Relaxed structures: P4/nmm SnO(001) on Fm-3m NaBr(100)

5 cells of SnO(001) on 4 of NaBr(100), with [2-10] along [011]; the film is strained by −1.9% and −1.9% in the plane and +1.6% along its normal. The learned potential PET-MAD placed the film on the substrate, for up to three pairs of terminations. DFT then relaxed up to 6 Å on each side of the interface, with the rest of the substrate held and the rest of the film rigid, and the same atoms of each slab alone.

The interface (28 Br, 28 Na, 50 O and 50 Sn atoms), relaxed in r2SCAN+rVV10:
156
Lattice="8.3299 0 0 0 8.3299 0 0 0 57.6" pbc="T T F"
Br 2.084 2.077 7.13
Br 6.249 2.077 7.13
Br 2.084 6.242 7.13
Br 6.249 6.242 7.13
Na 0.003 4.162 7.259
Na 4.168 4.162 7.259
Na 0.003 8.327 7.259
Na 4.168 8.327 7.259
Na 2.091 2.085 10.121
Na 6.256 2.085 10.121
Na 2.091 6.25 10.121
Na 6.256 6.25 10.121
Br 0 4.162 10.158
Br 4.165 4.162 10.158
Br 0 8.327 10.158
Br 4.165 8.327 10.158
Na 0 0 13.091
Na 4.165 0 13.091
Br 2.083 2.083 13.091
Br 6.247 2.083 13.091
Na 0 4.165 13.091
Na 4.165 4.165 13.091
Br 2.083 6.247 13.091
Br 6.247 6.247 13.091
Br 0 0 16.036
Br 4.165 0 16.036
Na 2.083 2.083 16.036
Na 6.247 2.083 16.036
Br 0 4.165 16.036
Br 4.165 4.165 16.036
Na 2.083 6.247 16.036
Na 6.247 6.247 16.036
Na 0 0 18.981
Na 4.165 0 18.981
Br 2.083 2.083 18.981
Br 6.247 2.083 18.981
Na 0 4.165 18.981
Na 4.165 4.165 18.981
Br 2.083 6.247 18.981
Br 6.247 6.247 18.981
Br 4.161 0.021 21.909
Br 8.32 0.023 21.921
Br 4.158 4.172 21.91
Br 8.324 4.17 21.921
Na 2.07 6.266 21.924
Na 6.246 6.257 21.929
Na 2.072 2.098 21.957
Na 6.244 2.096 21.958
Na 4.167 0.024 24.808
Na 4.142 4.187 24.81
Br 2.063 6.313 24.836
Na 8.327 0.035 24.855
Br 2.072 2.142 24.944
Na 8.307 4.182 24.855
Br 6.24 6.23 24.852
Br 6.236 2.073 24.952
Sn 0.768 0.507 28.511
Sn 4.132 2.205 28.534
Sn 7.497 3.884 28.508
Sn 2.489 5.494 28.564
Sn 5.773 7.238 28.558
O 2.432 1.341 29.658
O 8.296 2.194 29.659
O 5.834 3.059 29.663
O 0.813 4.676 29.738
O 6.646 5.551 29.67
O 1.614 7.176 29.687
O 7.445 8.048 29.737
O 4.942 0.574 29.763
O 3.321 3.832 29.772
O 4.134 6.367 29.757
Sn 6.639 1.401 30.884
Sn 1.623 2.994 30.884
Sn 5.002 4.694 30.89
Sn 8.292 6.362 30.884
Sn 3.266 8.039 30.891
Sn 0.8 0.533 33.387
Sn 4.132 2.199 33.387
Sn 7.464 3.865 33.387
Sn 2.466 5.531 33.387
Sn 5.798 7.197 33.387
O 4.965 0.533 34.562
O 2.466 1.365 34.561
O 8.297 2.199 34.562
O 5.798 3.031 34.561
O 3.299 3.865 34.562
O 0.8 4.697 34.561
O 6.631 5.531 34.562
O 4.132 6.363 34.561
O 1.633 7.197 34.562
O 7.464 8.029 34.561
Sn 6.632 1.365 35.737
Sn 1.634 3.031 35.737
Sn 4.966 4.697 35.737
Sn 8.298 6.363 35.737
Sn 3.3 8.029 35.737
Sn 0.8 0.533 38.233
Sn 4.132 2.199 38.233
Sn 7.464 3.865 38.233
Sn 2.466 5.531 38.233
Sn 5.798 7.197 38.233
O 4.965 0.533 39.408
O 2.466 1.365 39.407
O 8.297 2.199 39.408
O 5.798 3.031 39.407
O 3.299 3.865 39.408
O 0.8 4.697 39.407
O 6.631 5.531 39.408
O 4.132 6.363 39.407
O 1.633 7.197 39.408
O 7.464 8.029 39.407
Sn 6.632 1.365 40.583
Sn 1.634 3.031 40.583
Sn 4.966 4.697 40.583
Sn 8.298 6.363 40.583
Sn 3.3 8.029 40.583
Sn 0.8 0.533 43.08
Sn 4.132 2.199 43.08
Sn 7.464 3.865 43.08
Sn 2.466 5.531 43.08
Sn 5.798 7.197 43.08
O 4.965 0.533 44.255
O 2.466 1.365 44.254
O 8.297 2.199 44.255
O 5.798 3.031 44.254
O 3.299 3.865 44.255
O 0.8 4.697 44.254
O 6.631 5.531 44.255
O 4.132 6.363 44.254
O 1.633 7.197 44.255
O 7.464 8.029 44.254
Sn 6.632 1.365 45.43
Sn 1.634 3.031 45.43
Sn 4.966 4.697 45.43
Sn 8.298 6.363 45.43
Sn 3.3 8.029 45.43
Sn 0.8 0.539 48.028
Sn 4.132 2.205 48.028
Sn 7.464 3.871 48.028
Sn 2.466 5.537 48.028
Sn 5.798 7.203 48.028
O 4.965 0.539 49.204
O 2.465 1.372 49.199
O 8.296 2.205 49.204
O 5.797 3.038 49.199
O 3.299 3.871 49.204
O 0.799 4.704 49.199
O 6.63 5.537 49.204
O 4.131 6.37 49.199
O 1.633 7.203 49.204
O 7.463 8.036 49.199
Sn 6.632 1.372 50.389
Sn 1.634 3.038 50.389
Sn 4.966 4.704 50.389
Sn 8.298 6.37 50.389
Sn 3.3 8.036 50.389

The strained slab of P4/nmm SnO(001) alone (50 O and 50 Sn atoms), relaxed in r2SCAN+rVV10:
100
Lattice="8.3299 0 0 0 8.3299 0 0 0 35.84" pbc="T T F"
Sn 0.796 0.537 6.975
Sn 4.128 2.203 6.975
Sn 7.46 3.868 6.975
Sn 2.462 5.535 6.975
Sn 5.794 7.2 6.975
O 4.96 0.537 8.156
O 2.462 1.369 8.156
O 8.293 2.203 8.156
O 5.793 3.035 8.156
O 3.294 3.869 8.156
O 0.796 4.701 8.156
O 6.627 5.535 8.156
O 4.127 6.367 8.156
O 1.628 7.2 8.156
O 7.46 8.033 8.156
Sn 6.627 1.369 9.331
Sn 1.629 3.035 9.331
Sn 4.96 4.701 9.331
Sn 8.293 6.367 9.331
Sn 3.295 8.033 9.331
Sn 0.797 0.533 11.898
Sn 4.129 2.199 11.898
Sn 7.461 3.865 11.898
Sn 2.463 5.53 11.898
Sn 5.795 7.197 11.898
O 4.961 0.533 13.073
O 2.462 1.365 13.072
O 8.293 2.199 13.073
O 5.794 3.031 13.072
O 3.295 3.865 13.073
O 0.796 4.697 13.072
O 6.627 5.531 13.073
O 4.128 6.363 13.072
O 1.629 7.197 13.073
O 7.46 8.029 13.072
Sn 6.629 1.365 14.248
Sn 1.631 3.031 14.248
Sn 4.963 4.697 14.248
Sn 8.295 6.363 14.248
Sn 3.297 8.029 14.248
Sn 0.797 0.533 16.745
Sn 4.129 2.199 16.745
Sn 7.461 3.865 16.745
Sn 2.463 5.53 16.745
Sn 5.795 7.197 16.745
O 4.961 0.533 17.92
O 2.462 1.365 17.919
O 8.293 2.199 17.92
O 5.794 3.031 17.919
O 3.295 3.865 17.92
O 0.796 4.697 17.919
O 6.627 5.531 17.92
O 4.128 6.363 17.919
O 1.629 7.197 17.92
O 7.46 8.029 17.919
Sn 6.629 1.365 19.095
Sn 1.631 3.031 19.095
Sn 4.963 4.697 19.095
Sn 8.295 6.363 19.095
Sn 3.297 8.029 19.095
Sn 0.797 0.533 21.591
Sn 4.129 2.199 21.591
Sn 7.461 3.865 21.591
Sn 2.463 5.53 21.591
Sn 5.795 7.197 21.591
O 4.961 0.533 22.767
O 2.462 1.365 22.765
O 8.293 2.199 22.767
O 5.794 3.031 22.765
O 3.295 3.865 22.767
O 0.796 4.697 22.765
O 6.627 5.531 22.767
O 4.128 6.363 22.765
O 1.629 7.197 22.767
O 7.46 8.029 22.765
Sn 6.629 1.365 23.941
Sn 1.631 3.031 23.941
Sn 4.963 4.697 23.941
Sn 8.295 6.363 23.941
Sn 3.297 8.029 23.941
Sn 0.797 0.539 26.54
Sn 4.129 2.205 26.54
Sn 7.461 3.871 26.54
Sn 2.463 5.537 26.54
Sn 5.795 7.203 26.54
O 4.961 0.539 27.716
O 2.462 1.372 27.71
O 8.293 2.205 27.716
O 5.793 3.038 27.71
O 3.295 3.871 27.716
O 0.795 4.704 27.71
O 6.627 5.537 27.716
O 4.128 6.37 27.71
O 1.629 7.203 27.716
O 7.459 8.036 27.71
Sn 6.628 1.372 28.9
Sn 1.63 3.038 28.9
Sn 4.962 4.704 28.9
Sn 8.294 6.37 28.9
Sn 3.296 8.036 28.9
